Relaxed structures: Fm-3m LaBi(100) on Fm-3m Li3Sb(100)

1 cell of LaBi(100) on 1 of Li3Sb(100), with [01-1] along [011]; the film is strained by −1.6% and −1.6% in the plane and +0.5% along its normal. The learned potential PET-MAD placed the film on the substrate, for up to three pairs of terminations. DFT then relaxed up to 6 Å on each side of the interface, with the rest of the substrate held and the rest of the film rigid, and the same atoms of each slab alone.

The interface (4 Bi, 4 La, 21 Li and 7 Sb atoms), relaxed in r2SCAN+rVV10:
36
Lattice="4.6144 0 0 0 4.6144 0 0 0 48" pbc="T T F"
Li 0.005 2.277 6.82
Sb 2.309 2.324 8.201
Li 0.004 4.6 8.509
Li 2.311 0.008 9.857
Li 0.002 2.304 9.895
Sb 4.612 0 11.5
Li 2.309 2.307 11.477
Li 2.307 0 13.085
Li 0 2.307 13.085
Li 0 0 14.717
Sb 2.307 2.307 14.717
Li 2.307 0 16.348
Li 0 2.307 16.348
Sb 0 0 17.98
Li 2.307 2.307 17.98
Li 2.307 0 19.611
Li 0 2.307 19.611
Li 0 0 21.243
Sb 2.307 2.307 21.243
Li 2.307 0 22.874
Li 0 2.307 22.874
Sb 4.614 0 24.451
Li 2.307 2.312 24.524
Li 2.307 0.004 26.199
Li 4.612 2.307 26.199
Sb 2.304 2.312 27.775
Li 2.302 0.005 29.015
Li 4.61 2.317 29.015
Bi 4.609 0.007 31.121
La 2.302 2.314 31.422
La 4.607 0.008 34.642
Bi 2.3 2.315 34.663
Bi 4.605 0.007 37.944
La 2.301 2.317 37.987
La 4.607 0.016 41.164
Bi 2.299 2.32 41.291

The slab of Fm-3m Li3Sb(100) alone (21 Li and 7 Sb atoms), relaxed in r2SCAN+rVV10:
28
Lattice="4.6144 0 0 0 4.6144 0 0 0 35.84" pbc="T T F"
Li 0.005 2.277 6.768
Sb 2.309 2.324 8.149
Li 0.004 4.6 8.457
Li 2.311 0.008 9.804
Li 0.002 2.304 9.843
Sb 4.612 0 11.448
Li 2.309 2.307 11.425
Li 2.307 0 13.033
Li 0 2.307 13.033
Li 0 0 14.665
Sb 2.307 2.307 14.665
Li 2.307 0 16.296
Li 0 2.307 16.296
Sb 0 0 17.927
Li 2.307 2.307 17.927
Li 2.307 0 19.559
Li 0 2.307 19.559
Li 0 0 21.19
Sb 2.307 2.307 21.19
Li 2.307 0 22.822
Li 0 2.307 22.822
Sb 0.029 4.611 24.441
Li 2.242 2.307 24.47
Li 4.552 2.301 26.064
Li 2.41 4.605 26.071
Li 0.277 4.611 27.471
Sb 2.217 2.283 27.74
Li 4.502 2.333 29.137

The strained slab of Fm-3m LaBi(100) alone (4 Bi and 4 La atoms), relaxed in r2SCAN+rVV10:
8
Lattice="4.6144 0 0 0 4.6144 0 0 0 23.04" pbc="T T F"
Bi 4.609 0.011 6.478
La 2.302 2.317 6.638
La 4.609 0.009 9.854
Bi 2.303 2.316 9.891
Bi 4.609 0.004 13.169
La 2.305 2.313 13.212
La 4.611 0.012 16.389
Bi 2.303 2.316 16.516
